Relaxed surfaces of CuAlO2 (R-3m)

Miller indices refer to the conventional cell with roughly a = 2.9 Å, c = 17.0 Å. A slab's termination, or an adsorbate's site, needn't be the most stable one. Unless it was free, the lattice is the bulk crystal's, which may come from another functional.

A (01-12) slab (7 Al, 7 Cu and 14 O atoms), relaxed in r2SCAN:
28
Lattice="2.8449 0 0 0 5.8817 0 0 0 29.3738" pbc="T T F"
O 0 2.757 7.106
Cu 0 4.542 7.604
Al 1.422 1.791 7.678
O 0 0.49 8.02
O 1.422 2.041 9.5
Al 0 0.871 9.947
Cu 1.422 3.833 9.984
O 1.422 5.618 10.46
O 0 1.339 11.805
Al 1.422 0.196 12.324
Cu 0 3.129 12.322
O 0 4.918 12.837
O 1.422 0.654 14.17
Cu 1.422 2.441 14.687
Al 0 5.382 14.687
O 1.422 4.229 15.204
O 0 5.846 16.537
Cu 0 1.754 17.052
Al 1.422 4.687 17.05
O 0 3.544 17.568
O 1.422 5.146 18.914
Cu 1.422 1.05 19.39
Al 0 4.012 19.426
O 1.422 2.842 19.873
O 0 4.393 21.353
Al 1.422 3.092 21.696
Cu 0 0.341 21.77
O 0 2.126 22.267
